Relaxed crystal structures

Nd2NiSb4 (P-4m2), relaxed in r2SCAN:
{"group": "P-4m2", "cell": {"a": 4.363, "c": 9.738}, "sites": [["Nd", "2g", 0, 0.5, 0.2358], ["Ni", "1a", 0, 0, 0], ["Sb", "1c", 0.5, 0.5, 0.5], ["Sb", "1d", 0, 0, 0.5], ["Sb", "2g", 0, 0.5, 0.8785]]}

Y3Pd5 (Cmcm), relaxed in r2SCAN:
{"group": "Cmcm", "cell": {"a": 9.176, "b": 7.141, "c": 9.602}, "sites": [["Y", "4c", 0, 0.1216, 0.25], ["Y", "8e", 0.2976, 0, 0], ["Pd", "4c", 0, 0.5201, 0.25], ["Pd", "8f", 0, 0.1859, 0.548], ["Pd", "8g", 0.222, 0.7806, 0.25]]}

La3Pd5 (Cmcm), relaxed in r2SCAN:
{"group": "Cmcm", "cell": {"a": 9.418, "b": 7.39, "c": 10.169}, "sites": [["La", "4c", 0, 0.1336, 0.25], ["La", "8e", 0.3003, 0, 0], ["Pd", "4c", 0, 0.543, 0.25], ["Pd", "8f", 0, 0.1783, 0.5547], ["Pd", "8g", 0.2202, 0.7916, 0.25]]}

La3Pd5 (P-62m), no spin, relaxed in r2SCAN:
{"group": "P-62m", "cell": {"a": 7.161, "c": 4.054}, "sites": [["La", "3g", 0.3503, 0, 0.5], ["Pd", "2c", "1/3", "2/3", 0], ["Pd", "3f", 0.7709, 0, 0]]}

Sc5Pt2Sb (I4/mcm), relaxed in r2SCAN:
{"group": "I4/mcm", "cell": {"a": 7.279, "c": 12.738}, "sites": [["Sc", "4c", 0, 0, 0], ["Sc", "16l", 0.1552, 0.6552, 0.1408], ["Pt", "8h", 0.3601, 0.8601, 0], ["Sb", "4a", 0, 0, 0.25]]}

LaSc4Pd5 (P4/mmm), relaxed in r2SCAN:
{"group": "P4/mmm", "cell": {"a": 3.347, "c": 16.989}, "sites": [["La", "1a", 0, 0, 0], ["Sc", "2g", 0, 0, 0.2147], ["Sc", "2g", 0, 0, 0.4052], ["Pd", "1d", 0.5, 0.5, 0.5], ["Pd", "2h", 0.5, 0.5, 0.1301], ["Pd", "2h", 0.5, 0.5, 0.3136]]}

NdTb (P-6m2), relaxed in r2SCAN:
{"group": "P-6m2", "cell": {"a": 3.695, "c": 5.86}, "sites": [["Nd", "1a", 0, 0, 0], ["Tb", "1d", "1/3", "2/3", 0.5]]}

NdTb (P63/mmc), relaxed in r2SCAN:
{"group": "P6_3/mmc", "cell": {"a": 3.643, "c": 11.733}, "sites": [["Nd", "2a", 0, 0, 0], ["Tb", "2c", "1/3", "2/3", 0.25]]}

NdNiSb2 (P4/nmm), relaxed in r2SCAN:
{"group": "P4/nmm", "origin": 2, "cell": {"a": 4.386, "c": 9.817}, "sites": [["Nd", "2c", 0.25, 0.25, 0.2406], ["Ni", "2a", 0.75, 0.25, 0], ["Sb", "2b", 0.75, 0.25, 0.5], ["Sb", "2c", 0.25, 0.25, 0.8708]]}

Tb2PdSb4 (P-4m2), relaxed in r2SCAN:
{"group": "P-4m2", "cell": {"a": 4.383, "c": 9.498}, "sites": [["Tb", "2g", 0, 0.5, 0.2379], ["Pd", "1a", 0, 0, 0], ["Sb", "1c", 0.5, 0.5, 0.5], ["Sb", "1d", 0, 0, 0.5], ["Sb", "2g", 0, 0.5, 0.853]]}
